Relaxed structures from a DFT study of a regular O atom near the interface of amorphous Al2O3 on amorphous InGaZnO4

They can include metastable forms and reference structures, such as a clean host or a free molecule. Learned potentials proposed many of the starting structures, and made any amorphous part.

A reaction's end (Al52Ga20HIn20O158Zn20, charge +1), relaxed in r2SCAN:
271
Lattice="11 0 0 0 11 0 0 0 25.6374" pbc="T T T"
O 7.6 9.464 0.233
O 0.298 9.905 0.233
Ga 8.268 3.657 0.357
In 2.568 3.923 0.514
Zn 6.921 0.232 0.589
Zn 3.55 0.528 0.664
O 5.72 7.191 0.656
In 9.448 9.041 1.018
O 9.015 5.222 1.075
Ga 5.716 5.306 1.068
In 10.972 6.108 1.122
In 3.606 7.499 1.074
O 1.415 7.697 1.11
O 5.94 3.158 1.221
O 3.864 5.363 1.328
O 3.382 9.812 1.614
O 0.417 0.966 1.746
O 3.126 2.175 1.655
O 8.997 2.569 1.72
Zn 10.9 2.878 1.655
Zn 1.505 9.614 1.804
O 0.927 4.427 2.144
O 5.93 0.21 2.339
O 9.681 7.469 2.481
O 8.919 10.45 2.549
Ga 5.848 2.034 2.617
O 6.435 5.551 2.837
Zn 8.472 5.719 2.916
Ga 10.465 0.267 3.121
O 4.38 7.697 3.093
Ga 2.877 1.999 3.449
O 0.475 9.678 3.472
In 4.274 9.851 3.525
Zn 8.823 2.732 3.644
O 1.117 6.673 3.657
O 4.64 2.649 3.898
Zn 5.016 4.676 3.909
Ga 1.348 4.825 3.931
Ga 10.794 7.917 3.892
O 7.113 1.883 4.037
In 7.473 10.759 4.025
O 2.949 0.358 4.238
O 9.33 4.463 4.239
Zn 2.935 7.066 4.248
O 1.6 2.952 4.313
In 6.078 7.311 4.336
O 3.226 5.131 4.494
O 10.091 1.329 4.572
O 6.011 9.431 4.602
O 7.987 6.908 4.985
Zn 1.613 10.13 5.041
O 2.975 8.786 5.099
Ga 5.78 2.491 5.543
O 6.215 4.293 5.468
Zn 0.171 2.888 5.677
O 10.677 8.135 5.679
O 0.869 4.893 5.842
O 8.439 10.156 5.838
In 8.301 4.986 5.944
O 5.039 6.777 6.106
In 2.816 4.085 6.346
O 6.773 1.407 6.637
O 4.179 2.407 6.585
In 8.796 8.14 6.648
In 9.82 0.499 6.692
Zn 0.37 6.541 6.696
O 0.851 10.722 6.712
In 3.898 8.268 6.92
Zn 2.861 0.943 6.97
O 9.793 2.603 7.064
O 1.566 2.531 7.171
O 4.289 10.385 7.166
O 9.508 6.204 7.345
Zn 5.664 5.401 7.413
In 6.69 10.51 7.441
O 1.806 7.666 7.576
O 7.452 4.449 7.777
O 7.071 8.522 7.771
H 6.093 1.782 7.889
Ga 0.868 9.28 7.892
O 3.932 4.6 8.03
O 8.522 0.368 8.396
In 8.123 2.557 8.489
O 10.16 8.884 8.452
Ga 4.211 2.848 8.657
O 5.97 2.211 8.813
In 0.291 3.049 8.792
O 3.362 1.155 9.032
Zn 8.573 5.526 9.004
O 4.25 8.362 9.028
Ga 4.011 10.271 9.054
O 5.922 6.089 9.305
O 2.045 9.768 9.28
O 0.03 1.075 9.444
O 9.483 3.84 9.627
Zn 2.286 7.651 9.583
O 5.843 10.43 9.598
In 6.325 8.13 9.694
O 1.66 3.957 10.039
Zn 1.739 0.514 10.065
Ga 9.985 7.942 10.066
O 8.335 7.066 10.21
In 9.436 0.202 10.399
Ga 4.673 5.331 10.39
O 0.499 6.988 10.374
Zn 6.115 1.174 10.541
O 4.396 3.496 10.466
O 7.982 1.713 10.605
O 3.193 6.459 10.783
Ga 2.771 3.096 11.306
O 9.756 9.362 11.271
In 1.14 5.408 11.626
O 2.177 1.419 11.679
In 9.166 3.032 11.69
O 3.36 9.383 11.847
O 5.886 8.538 11.938
Zn 7.517 6.352 11.973
Ga 4.213 7.557 11.986
O 5.426 5.975 12.054
O 5.213 1.212 12.214
O 10.993 3.646 12.277
O 8.127 4.639 12.438
O 10.073 1.004 12.468
Zn 4.914 10.353 12.488
O 2.732 4.311 12.655
Ga 0.869 1.237 12.946
Ga 9.786 8.951 13.081
O 8.28 7.799 13.212
Ga 2.245 9.107 13.315
Zn 4.338 4.928 13.442
O 0.514 8.278 13.42
O 3.237 7.362 13.505
O 0.411 5.652 13.622
Ga 5.936 2.039 13.654
O 7.796 2.198 13.711
Ga 6.669 8.468 13.775
O 1.477 10.752 13.86
O 5.864 3.842 13.982
Al 0.037 3.995 14.084
Al 7.725 4.092 14.065
O 6.215 10.216 14.075
O 0.79 2.384 14.341
O 9.491 10.004 14.553
Al 0.586 6.99 14.661
In 9.305 1.126 14.766
O 9.394 3.774 14.853
O 7.447 5.611 15.039
O 3.075 9.253 15.092
O 5.709 7.635 15.216
O 4.112 5.714 15.347
Al 3.613 7.527 15.319
O 5.316 1.479 15.351
O 10.168 7.284 15.641
Al 1.902 10.465 15.605
O 1.946 6.772 15.711
Al 6.168 10.96 15.68
O 3.046 3.396 15.777
Al 5.811 5.729 15.829
O 0.661 4.263 15.981
Al 9.794 9.035 16.043
Al 1.375 2.513 16.061
Al 2.438 5.05 16.055
Al 8.602 6.534 16.076
O 7.82 0.336 16.209
O 2.234 1.006 16.288
O 8.146 8.311 16.326
Al 4.579 2.781 16.387
O 0.438 9.706 16.358
O 10.501 1.879 16.512
Al 9.772 3.575 16.675
O 5.726 4.13 16.763
O 5.501 9.779 16.796
Al 6.488 8.257 16.932
O 8.047 2.823 17.246
O 8.91 5.159 17.189
O 3.935 7.679 17.281
O 6.657 6.426 17.355
Al 7.256 4.338 17.624
O 2.711 10.186 17.707
Al 7.885 1.162 17.775
O 2.493 5.214 17.829
Al 4.162 9.325 17.848
O 4.284 1.956 17.908
O 1.526 2.6 18.036
Al 2.622 1.069 18.13
Al 0.969 9.605 18.068
Al 2.711 6.879 18.323
O 10.31 3.536 18.488
O 1.36 7.965 18.543
O 6.467 0.548 18.638
Al 10.866 1.802 18.622
O 10.173 9.115 18.554
Al 1.149 4.312 18.656
O 6.728 8.521 18.712
O 0.85 0.224 18.823
O 9.3 0.832 18.767
O 0.117 5.763 18.894
Al 7.195 6.809 19.148
Al 9.449 5.067 19.204
O 7.452 4.766 19.329
O 8.934 6.855 19.315
Al 10.688 7.459 19.265
Al 5.104 1.539 19.459
O 4.537 9.36 19.632
Al 9.466 10.316 19.655
Al 6.367 9.989 19.788
O 3.326 0.918 19.878
O 3.444 6.743 19.933
O 1.88 4.247 20.348
O 0.439 1.934 20.435
O 5.979 2.822 20.449
O 5.94 6.406 20.35
O 7.979 10.184 20.509
Al 0.96 0.216 20.708
Al 4.83 7.779 20.731
Al 6.15 4.641 20.791
O 2.062 9.775 20.847
O 5.554 0.374 20.875
O 9.761 4.723 20.931
Al 3.745 10.502 20.932
O 0.101 7.492 20.997
Al 2.948 5.483 21.062
O 10.434 10.382 21.085
Al 1.294 3 21.479
O 6.184 8.794 21.463
O 4.377 4.59 21.653
Al 6.592 1.676 21.808
Al 0.051 5.789 21.797
Al 1.663 8.18 21.762
O 3.604 8.227 22.008
Al 7.586 9.618 22.132
O 8.266 2.342 22.232
O 1.813 6.281 22.154
O 7.191 4.855 22.305
Al 8.881 4.194 22.386
O 0.993 0.49 22.528
O 2.691 2.472 22.512
O 0.409 3.96 22.633
O 3.858 10.934 22.753
Al 4.143 3.382 22.933
Al 10.609 10.244 22.867
O 6.989 0.11 23.003
O 9.055 9.071 22.99
O 5.612 2.406 23.133
O 9.789 5.928 23.086
Al 2.465 0.864 23.302
O 0.776 8.868 23.268
O 5.039 6.437 23.634
Al 4.163 7.909 23.628
Al 6.587 5.741 23.723
Al 9.284 7.452 23.747
Al 5.347 10.829 23.717
Al 8.714 1.719 23.845
O 9.998 0.52 24.189
O 9.301 3.524 24.211
O 7.598 7.142 24.213
O 5.382 9.127 24.242
Al 0.085 3.927 24.331
O 4.064 3.461 24.712
O 2.857 8.067 24.769
O 2.145 0.552 24.967
Al 5.718 2.644 25.031
Al 1.07 8.386 24.991
O 6.67 4.575 25.113
O 5.198 0.801 25.22
O 7.516 1.93 25.168
O 1.026 5.133 25.186
O 10.294 7.643 25.205
Al 6.573 8.217 25.194
O 0.543 2.576 25.374
Al 0.438 0.744 25.504

A reaction's end (Al52Ga20HIn20O158Zn20, charge +1), relaxed in r2SCAN:
271
Lattice="11 0 0 0 11 0 0 0 25.6374" pbc="T T T"
O 7.556 9.465 0.236
O 0.262 9.909 0.247
Ga 8.28 3.724 0.307
In 2.55 3.926 0.486
Zn 3.51 0.529 0.647
Zn 6.907 0.231 0.665
O 5.682 7.194 0.69
Ga 5.67 5.285 1.037
O 8.948 5.31 1.072
In 10.922 6.132 1.111
In 3.534 7.487 1.098
O 1.365 7.708 1.127
In 9.4 9.082 1.055
O 5.826 3.179 1.168
O 3.822 5.358 1.321
O 3.044 2.177 1.637
O 9.049 2.644 1.621
O 3.315 9.823 1.596
Zn 10.958 2.886 1.657
O 0.365 0.956 1.757
Zn 1.441 9.622 1.851
O 0.883 4.492 2.186
O 5.828 0.234 2.389
O 9.68 7.515 2.506
O 8.785 10.54 2.533
Ga 5.78 2.08 2.572
O 6.373 5.511 2.817
Zn 8.466 5.781 2.929
Ga 10.361 0.268 3.127
O 4.224 7.714 3.109
Ga 2.808 2.003 3.434
Zn 8.829 2.826 3.521
O 0.431 9.717 3.542
In 4.24 9.884 3.483
O 1.124 6.765 3.783
O 7.122 2.059 3.859
O 4.566 2.659 3.876
Zn 4.931 4.674 3.917
Ga 1.322 4.908 3.962
Ga 10.743 7.963 3.96
In 6.043 7.291 4.108
O 2.894 0.358 4.208
In 7.323 10.895 4.183
O 9.323 4.511 4.252
O 1.628 3.025 4.357
O 10.089 1.438 4.525
Zn 2.914 7.148 4.497
O 3.186 5.196 4.581
O 5.938 9.353 4.6
O 7.93 6.899 4.859
Zn 1.626 10.144 5.108
O 3.069 8.878 5.296
Ga 5.719 2.428 5.471
O 6.136 4.244 5.464
O 8.719 10.08 5.516
Zn 0.088 2.923 5.63
O 10.551 8.093 5.75
O 0.766 4.878 5.89
In 8.192 4.996 5.901
O 6.494 0.868 5.992
O 5.167 6.818 6.001
In 2.732 4.041 6.343
In 8.545 8.235 6.497
In 9.784 0.493 6.555
O 4.168 2.399 6.614
Zn 0.119 6.489 6.715
In 4.544 8.593 6.785
O 0.799 10.676 6.78
Zn 2.775 0.938 7.131
O 9.745 2.575 7.067
O 1.497 2.487 7.166
Zn 5.641 5.429 7.292
O 9.198 6.341 7.361
O 4.103 10.504 7.606
O 7.375 4.336 7.716
O 1.511 7.532 7.664
O 6.814 8.848 7.698
In 6.267 10.963 7.833
O 3.942 4.681 7.957
Ga 0.817 9.215 7.954
O 8.38 0.389 8.198
In 8.111 2.547 8.524
Ga 4.489 2.968 8.469
O 6.04 1.952 8.728
O 10.104 9.095 8.705
In 0.218 3.093 8.766
O 4.309 8.085 8.89
Zn 8.374 5.516 9.019
O 3.234 1.592 9.152
O 6.117 6.023 9.254
Zn 2.282 6.978 9.274
O 1.937 9.838 9.351
H 3.932 1.037 9.533
O 10.887 1.184 9.56
O 9.403 3.857 9.643
Ga 3.778 9.707 9.555
In 6.407 8.085 9.656
O 5.527 10.42 9.947
O 1.65 4.02 9.951
In 9.356 10.922 10.049
Zn 1.559 0.526 10.109
O 8.342 7.118 10.249
Ga 10.041 7.914 10.18
O 4.581 3.495 10.359
Ga 4.864 5.311 10.393
O 0.486 6.85 10.385
Zn 6.109 1.434 10.639
O 8.048 1.522 10.596
O 3.333 6.384 10.702
Ga 2.857 3.096 11.085
O 9.795 9.374 11.357
O 2.166 1.477 11.615
O 3.466 9.355 11.63
In 9.202 2.845 11.727
In 1.112 5.313 11.657
Ga 4.296 7.486 11.937
O 5.968 8.466 11.925
Zn 7.653 6.316 12.035
O 5.512 5.936 12.062
O 5.172 1.25 12.253
O 10.98 3.622 12.301
Zn 5.152 10.325 12.261
O 8.147 4.537 12.393
O 2.818 4.272 12.489
O 10.118 1.034 12.726
Ga 0.94 1.315 12.974
Ga 9.843 8.996 13.168
Ga 2.334 9.126 13.223
O 8.358 7.775 13.254
Zn 4.341 4.863 13.421
O 3.288 7.42 13.431
O 0.586 8.298 13.408
Ga 5.925 2.034 13.7
O 7.781 2.173 13.724
O 0.488 5.635 13.659
Ga 6.737 8.445 13.789
O 1.61 10.776 13.776
O 5.878 3.842 14.003
Al 7.754 4.053 14.047
O 6.284 10.202 14.025
Al 0.065 3.988 14.114
O 0.981 2.48 14.344
Al 0.638 7.019 14.657
O 9.531 9.953 14.68
In 9.319 1.078 14.777
O 9.423 3.757 14.849
O 7.489 5.593 15.008
O 3.163 9.269 15.031
O 5.743 7.615 15.193
O 4.139 5.717 15.287
Al 3.671 7.541 15.285
O 5.314 1.446 15.37
Al 1.98 10.474 15.534
Al 6.192 10.928 15.645
O 2.009 6.793 15.686
O 10.239 7.269 15.674
O 3.087 3.417 15.803
Al 5.841 5.697 15.788
O 0.68 4.274 16.033
Al 8.661 6.511 16.035
Al 1.427 2.523 16.078
Al 2.468 5.067 16.055
O 7.819 0.339 16.204
Al 9.862 9.003 16.201
O 2.274 0.997 16.28
O 8.178 8.253 16.334
O 0.561 9.676 16.309
Al 4.603 2.769 16.4
O 10.543 1.874 16.488
Al 9.796 3.562 16.673
O 5.75 4.112 16.74
O 5.549 9.748 16.768
Al 6.519 8.216 16.921
O 8.065 2.82 17.248
O 8.926 5.15 17.176
O 6.643 6.389 17.346
O 3.963 7.68 17.268
Al 7.271 4.343 17.611
O 2.79 10.195 17.722
Al 7.883 1.159 17.766
O 2.52 5.228 17.827
Al 4.228 9.316 17.848
O 4.307 1.96 17.921
O 1.554 2.588 18.034
Al 1.062 9.611 18.014
Al 2.66 1.062 18.127
Al 2.74 6.89 18.318
O 10.154 9.108 18.38
O 10.328 3.522 18.483
O 1.375 7.973 18.53
O 6.475 0.533 18.638
Al 10.885 1.786 18.6
Al 1.16 4.312 18.624
O 9.316 0.812 18.731
O 6.731 8.5 18.701
O 0.869 0.201 18.796
O 0.123 5.76 18.852
Al 7.2 6.789 19.138
Al 9.46 5.064 19.184
Al 10.703 7.45 19.217
O 7.463 4.766 19.32
O 8.946 6.86 19.292
Al 5.121 1.53 19.465
O 4.559 9.35 19.639
Al 9.478 10.283 19.592
Al 6.382 9.972 19.786
O 3.341 0.916 19.882
O 3.449 6.746 19.934
O 1.865 4.246 20.331
O 5.945 6.399 20.349
O 0.441 1.91 20.411
O 5.99 2.816 20.449
O 8.004 10.157 20.484
Al 0.971 0.194 20.68
Al 4.838 7.771 20.744
Al 6.151 4.635 20.786
O 2.084 9.766 20.838
O 5.572 0.364 20.875
O 9.761 4.731 20.915
Al 3.762 10.499 20.931
Al 2.938 5.478 21.049
O 0.111 7.497 20.952
O 10.457 10.322 21.021
Al 1.273 2.995 21.457
O 6.196 8.787 21.461
O 4.367 4.582 21.638
Al 6.593 1.67 21.814
Al 0.036 5.806 21.78
Al 1.665 8.178 21.753
O 3.605 8.212 22.016
O 1.798 6.275 22.141
Al 7.592 9.621 22.12
O 8.263 2.341 22.24
O 7.19 4.854 22.298
Al 8.884 4.195 22.375
O 0.975 0.471 22.497
O 2.668 2.461 22.492
O 0.381 3.947 22.62
O 3.856 10.935 22.75
Al 10.602 10.233 22.832
Al 4.125 3.368 22.911
O 6.986 0.103 23.003
O 9.056 9.076 22.973
O 5.595 2.394 23.123
O 9.776 5.949 23.068
Al 2.442 0.849 23.284
O 0.765 8.86 23.259
O 5.021 6.427 23.649
Al 4.133 7.894 23.646
Al 6.578 5.747 23.709
Al 5.341 10.818 23.728
Al 9.263 7.464 23.753
Al 8.69 1.709 23.86
O 9.991 0.523 24.172
O 9.294 3.537 24.21
O 7.572 7.155 24.206
O 5.349 9.116 24.249
Al 0.083 3.913 24.322
O 4.04 3.458 24.684
O 2.817 8.043 24.778
O 2.111 0.529 24.944
Al 5.694 2.625 25.015
Al 1.034 8.401 25.002
O 6.671 4.589 25.098
O 5.182 0.789 25.23
O 7.489 1.935 25.174
O 0.991 5.131 25.192
O 10.257 7.667 25.212
Al 6.537 8.208 25.207
O 0.558 2.571 25.365
Al 0.413 0.737 25.507

A reaction's end (Al52Ga20HIn20O158Zn20, charge +1), relaxed in HSE06:
271
Lattice="11 0 0 0 11 0 0 0 25.6374" pbc="T T T"
O 7.604 9.447 0.221
O 0.278 9.891 0.22
Ga 8.263 3.646 0.349
In 2.581 3.929 0.507
Zn 6.906 0.211 0.566
O 5.712 7.204 0.634
Zn 3.539 0.535 0.65
In 9.441 9.018 1.006
O 9.031 5.206 1.053
Ga 5.714 5.325 1.051
In 10.977 6.095 1.099
In 3.606 7.506 1.053
O 1.415 7.686 1.088
O 5.948 3.146 1.215
O 3.865 5.376 1.292
O 3.103 2.185 1.644
Zn 10.901 2.87 1.629
O 3.378 9.812 1.603
O 0.395 0.949 1.723
O 8.99 2.581 1.728
Zn 1.498 9.611 1.781
O 0.921 4.427 2.144
O 5.946 0.214 2.32
O 9.696 7.455 2.46
Ga 5.873 2.026 2.614
O 8.925 10.411 2.557
O 6.427 5.564 2.819
Zn 8.468 5.695 2.884
Ga 10.462 0.25 3.106
O 4.375 7.694 3.072
Ga 2.892 2 3.442
O 0.483 9.672 3.459
In 4.266 9.842 3.504
Zn 8.824 2.715 3.656
O 1.128 6.67 3.655
O 4.657 2.636 3.882
Zn 5.029 4.658 3.902
Ga 1.369 4.824 3.922
Ga 10.805 7.911 3.868
In 7.473 10.737 4.007
O 7.112 1.85 4.052
O 2.952 0.348 4.199
O 9.283 4.463 4.242
Zn 2.943 7.064 4.236
O 1.623 2.954 4.314
In 6.062 7.317 4.33
O 3.24 5.126 4.49
O 6.008 9.423 4.541
O 10.103 1.319 4.553
O 7.954 6.931 5
Zn 1.622 10.129 5.032
O 2.985 8.785 5.088
Ga 5.796 2.484 5.547
O 6.219 4.284 5.457
O 10.654 8.125 5.649
Zn 0.197 2.897 5.689
O 0.892 4.896 5.832
O 8.425 10.168 5.839
In 8.274 5.02 5.93
O 5.044 6.802 6.109
In 2.828 4.077 6.332
O 4.195 2.412 6.572
In 8.795 8.146 6.637
In 9.821 0.497 6.663
O 6.779 1.421 6.675
Zn 0.369 6.551 6.677
O 0.83 10.71 6.699
In 3.893 8.284 6.911
Zn 2.891 0.959 6.984
O 9.826 2.575 7.071
O 1.587 2.539 7.183
O 4.274 10.393 7.151
O 9.504 6.217 7.321
Zn 5.657 5.413 7.426
In 6.747 10.537 7.486
O 1.808 7.686 7.571
O 7.467 4.454 7.763
O 7.107 8.554 7.796
H 6.107 1.815 7.915
Ga 0.876 9.297 7.904
O 3.931 4.592 8.006
O 8.57 0.388 8.402
In 8.147 2.565 8.475
O 10.178 8.877 8.458
Ga 4.226 2.865 8.667
O 5.99 2.246 8.832
In 0.309 3.024 8.803
O 3.389 1.169 9.04
Zn 8.605 5.527 8.985
O 4.272 8.382 9.005
Ga 4.034 10.284 9.027
O 5.915 6.096 9.318
O 2.07 9.781 9.275
O 0.069 1.081 9.505
O 9.496 3.829 9.612
Zn 2.29 7.661 9.579
O 5.856 10.449 9.583
In 6.321 8.126 9.686
Zn 1.784 0.51 10.101
O 1.64 3.967 10.051
Ga 9.987 7.954 10.074
O 8.348 7.061 10.208
In 9.467 0.22 10.421
Ga 4.679 5.35 10.424
O 0.501 7.002 10.398
Zn 6.144 1.185 10.548
O 4.379 3.523 10.464
O 8.018 1.713 10.612
O 3.214 6.495 10.785
Ga 2.758 3.119 11.31
O 9.752 9.375 11.28
In 1.131 5.421 11.636
O 2.183 1.443 11.709
In 9.173 3.049 11.689
O 5.878 8.547 11.934
O 3.35 9.395 11.893
Zn 7.528 6.35 11.976
Ga 4.208 7.577 12.005
O 5.428 5.992 12.073
O 5.253 1.216 12.227
O 10.973 3.687 12.284
O 8.109 4.625 12.442
O 10.088 1.028 12.512
Zn 4.906 10.369 12.511
O 2.739 4.351 12.632
Ga 0.886 1.242 12.985
Ga 9.78 8.947 13.089
O 8.267 7.811 13.21
O 0.506 8.283 13.447
Ga 2.239 9.108 13.354
Zn 4.337 4.941 13.458
O 3.245 7.37 13.529
O 0.436 5.66 13.639
Ga 5.94 2.048 13.678
O 7.795 2.204 13.748
Ga 6.657 8.469 13.778
O 1.475 10.754 13.898
O 5.864 3.849 14.001
Al 0.04 4.01 14.089
Al 7.729 4.093 14.078
O 6.202 10.21 14.095
O 0.849 2.436 14.334
O 9.481 10.001 14.557
Al 0.585 6.991 14.683
In 9.284 1.114 14.775
O 9.402 3.8 14.854
O 7.448 5.607 15.054
O 3.06 9.245 15.121
O 5.715 7.631 15.226
Al 3.608 7.521 15.339
O 5.311 1.479 15.366
O 4.111 5.715 15.367
O 10.154 7.277 15.644
Al 1.896 10.458 15.645
O 1.943 6.768 15.733
Al 6.159 10.958 15.695
O 3.048 3.401 15.803
Al 5.812 5.72 15.838
O 0.658 4.266 16.012
Al 9.787 9.025 16.034
Al 1.373 2.519 16.066
Al 2.435 5.049 16.076
Al 8.589 6.531 16.1
O 7.808 0.336 16.216
O 2.223 1.009 16.303
O 8.146 8.309 16.346
Al 4.577 2.781 16.406
O 0.421 9.697 16.377
O 10.492 1.879 16.474
Al 9.78 3.575 16.671
O 5.727 4.126 16.778
O 5.495 9.775 16.807
Al 6.481 8.251 16.937
O 8.052 2.82 17.249
O 8.911 5.153 17.201
O 3.932 7.675 17.291
O 6.666 6.421 17.355
Al 7.262 4.332 17.627
O 2.695 10.179 17.701
Al 7.884 1.163 17.778
O 2.487 5.213 17.846
Al 4.151 9.323 17.849
O 4.276 1.95 17.919
O 1.514 2.594 18.045
Al 2.613 1.067 18.137
Al 0.954 9.595 18.085
Al 2.705 6.877 18.33
O 10.309 3.529 18.488
O 6.467 0.55 18.643
Al 10.868 1.801 18.639
O 1.354 7.957 18.556
O 10.176 9.107 18.582
Al 1.139 4.309 18.657
O 6.709 8.506 18.717
O 0.845 0.22 18.831
O 9.305 0.829 18.76
O 0.11 5.756 18.908
Al 9.443 5.062 19.205
Al 7.19 6.799 19.151
O 7.444 4.761 19.331
O 8.928 6.846 19.317
Al 10.681 7.451 19.278
Al 5.098 1.528 19.463
O 4.527 9.36 19.629
Al 9.467 10.32 19.658
Al 6.36 9.982 19.788
O 3.322 0.904 19.877
O 3.449 6.737 19.934
O 1.878 4.244 20.348
O 0.443 1.929 20.44
O 5.939 6.399 20.356
O 5.967 2.817 20.452
O 7.976 10.18 20.497
Al 0.956 0.21 20.713
Al 4.831 7.776 20.723
Al 6.144 4.635 20.794
O 2.051 9.768 20.848
O 5.551 0.369 20.875
O 9.754 4.712 20.93
Al 3.736 10.487 20.93
O 0.091 7.482 21.005
Al 2.947 5.48 21.059
O 10.424 10.39 21.089
O 6.181 8.799 21.449
Al 1.297 2.999 21.477
O 4.37 4.583 21.659
Al 6.588 1.675 21.802
Al 0.049 5.776 21.79
Al 1.654 8.172 21.758
O 3.603 8.231 21.996
O 1.81 6.28 22.143
Al 7.583 9.62 22.12
O 8.256 2.343 22.224
O 7.182 4.849 22.308
Al 8.872 4.194 22.384
O 0.987 0.481 22.527
O 2.686 2.464 22.514
O 0.414 3.962 22.626
O 3.849 10.932 22.745
Al 4.141 3.368 22.929
Al 10.602 10.238 22.864
O 6.993 0.111 22.991
O 9.047 9.064 22.977
O 5.604 2.387 23.131
O 9.785 5.919 23.077
Al 2.457 0.855 23.297
O 0.767 8.86 23.262
O 5.048 6.46 23.626
Al 4.164 7.924 23.616
Al 6.583 5.742 23.719
Al 9.286 7.447 23.732
Al 5.346 10.844 23.693
Al 8.707 1.718 23.83
O 9.984 0.512 24.172
O 9.295 3.519 24.194
O 7.6 7.137 24.2
O 5.387 9.141 24.222
Al 0.08 3.91 24.319
O 4.066 3.454 24.705
O 2.857 8.073 24.758
O 2.131 0.542 24.958
Al 5.716 2.636 25.029
Al 1.065 8.382 24.981
O 6.665 4.584 25.116
O 5.194 0.797 25.207
O 7.516 1.931 25.156
O 1.029 5.098 25.187
O 10.293 7.632 25.191
Al 6.57 8.216 25.165
O 0.515 2.555 25.355
Al 0.422 0.732 25.486
